Relaxed crystal structures

MoNi12Zn3 (P4/mmm), relaxed in r2SCAN:
{"group": "P4/mmm", "cell": {"a": 3.552, "c": 14.129}, "sites": [["Mo", "1a", 0, 0, 0], ["Ni", "1c", 0.5, 0.5, 0], ["Ni", "1d", 0.5, 0.5, 0.5], ["Ni", "2h", 0.5, 0.5, 0.251], ["Ni", "4i", 0, 0.5, 0.1253], ["Ni", "4i", 0, 0.5, 0.3757], ["Zn", "1b", 0, 0, 0.5], ["Zn", "2g", 0, 0, 0.253]]}

Ti3TaNi12 (P-6m2), relaxed in r2SCAN:
{"group": "P-6m2", "cell": {"a": 5.065, "c": 8.325}, "sites": [["Ta", "1c", "1/3", "2/3", 0], ["Ti", "1f", "2/3", "1/3", 0.5], ["Ti", "2g", 0, 0, 0.2519], ["Ni", "3j", 0.8288, 0.1712, 0], ["Ni", "3k", 0.1716, 0.8284, 0.5], ["Ni", "6n", 0.5005, 0.4995, 0.2518]]}

Ti5Ni16 (P-6m2), no spin, relaxed in r2SCAN:
{"group": "P-6m2", "cell": {"a": 10.081, "c": 8.202}, "sites": [["Ti", "3j", 0.4997, 0.5003, 0], ["Ti", "2h", "1/3", "2/3", 0.2498], ["Ti", "6n", 0.8338, 0.1662, 0.2488], ["Ti", "3k", 0.164, 0.836, 0.5], ["Ti", "1f", "2/3", "1/3", 0.5], ["Ni", "3j", 0.2469, 0.7531, 0], ["Ni", "3j", 0.7471, 0.2529, 0], ["Ni", "6l", 0.7503, 0.7557, 0], ["Ni", "6n", 0.0821, 0.9179, 0.2466], ["Ni", "6n", 0.5834, 0.4166, 0.2503], ["Ni", "12o", 0.5835, 0.9168, 0.25], ["Ni", "3k", 0.9196, 0.0804, 0.5], ["Ni", "3k", 0.4194, 0.5806, 0.5], ["Ni", "6m", 0.4196, 0.0805, 0.5]]}

Ti3Ni12Al (Im-3m), relaxed in r2SCAN:
{"group": "Im-3m", "cell": {"a": 7.116}, "sites": [["Al", "2a", 0, 0, 0], ["Ti", "6b", 0, 0.5, 0.5], ["Ni", "24h", 0, 0.2496, 0.2496]]}

TiNi12Si3 (Im-3m), relaxed in r2SCAN:
{"group": "Im-3m", "cell": {"a": 6.982}, "sites": [["Ti", "2a", 0, 0, 0], ["Si", "6b", 0, 0.5, 0.5], ["Ni", "24h", 0, 0.2522, 0.2522]]}

TiTa3Ni12 (P4/mmm), relaxed in r2SCAN:
{"group": "P4/mmm", "cell": {"a": 5.078, "c": 7.367}, "sites": [["Ti", "1a", 0, 0, 0], ["Ta", "1c", 0.5, 0.5, 0], ["Ta", "2e", 0, 0.5, 0.5], ["Ni", "2f", 0, 0.5, 0], ["Ni", "1b", 0, 0, 0.5], ["Ni", "1d", 0.5, 0.5, 0.5], ["Ni", "8r", 0.2488, 0.2488, 0.2494]]}

TiTa3Ni12 (Fmm2), relaxed in r2SCAN:
{"group": "Fmm2", "cell": {"a": 10.112, "b": 8.341, "c": 9.001}, "sites": [["Ti", "4a", 0, 0, 0], ["Ta", "4a", 0, 0, 0.5006], ["Ta", "8b", 0.25, 0.25, 0.3493], ["Ni", "8d", 0.2491, 0, 0.0175], ["Ni", "8d", 0.1234, 0, 0.2539], ["Ni", "8d", 0.1238, 0, 0.7552], ["Ni", "8c", 0, 0.2512, 0.3336], ["Ni", "16e", 0.1252, 0.2492, 0.0954]]}

ScTi3Ni12 (Im-3m), relaxed in r2SCAN:
{"group": "Im-3m", "cell": {"a": 7.188}, "sites": [["Sc", "2a", 0, 0, 0], ["Ti", "6b", 0, 0.5, 0.5], ["Ni", "24h", 0, 0.2535, 0.2535]]}

Ti3TaNi12 (Im-3m), relaxed in r2SCAN:
{"group": "Im-3m", "cell": {"a": 7.183}, "sites": [["Ta", "2a", 0, 0, 0], ["Ti", "6b", 0, 0.5, 0.5], ["Ni", "24h", 0, 0.2511, 0.2511]]}

TiV3Ni12 (P4/mmm), relaxed in r2SCAN:
{"group": "P4/mmm", "cell": {"a": 4.957, "c": 7.162}, "sites": [["Ti", "1a", 0, 0, 0], ["V", "1c", 0.5, 0.5, 0], ["V", "2e", 0, 0.5, 0.5], ["Ni", "2f", 0, 0.5, 0], ["Ni", "1b", 0, 0, 0.5], ["Ni", "1d", 0.5, 0.5, 0.5], ["Ni", "8r", 0.252, 0.252, 0.2536]]}

ScTi3Ni12 (P-6m2), relaxed in r2SCAN:
{"group": "P-6m2", "cell": {"a": 5.089, "c": 8.276}, "sites": [["Sc", "1c", "1/3", "2/3", 0], ["Ti", "1f", "2/3", "1/3", 0.5], ["Ti", "2g", 0, 0, 0.2484], ["Ni", "3j", 0.8266, 0.1734, 0], ["Ni", "3k", 0.172, 0.828, 0.5], ["Ni", "6n", 0.5022, 0.4978, 0.2551]]}

ScHf3Ni12 (Im-3m), relaxed in r2SCAN:
{"group": "Im-3m", "cell": {"a": 7.37}, "sites": [["Sc", "2a", 0, 0, 0], ["Hf", "6b", 0, 0.5, 0.5], ["Ni", "24h", 0, 0.25, 0.25]]}
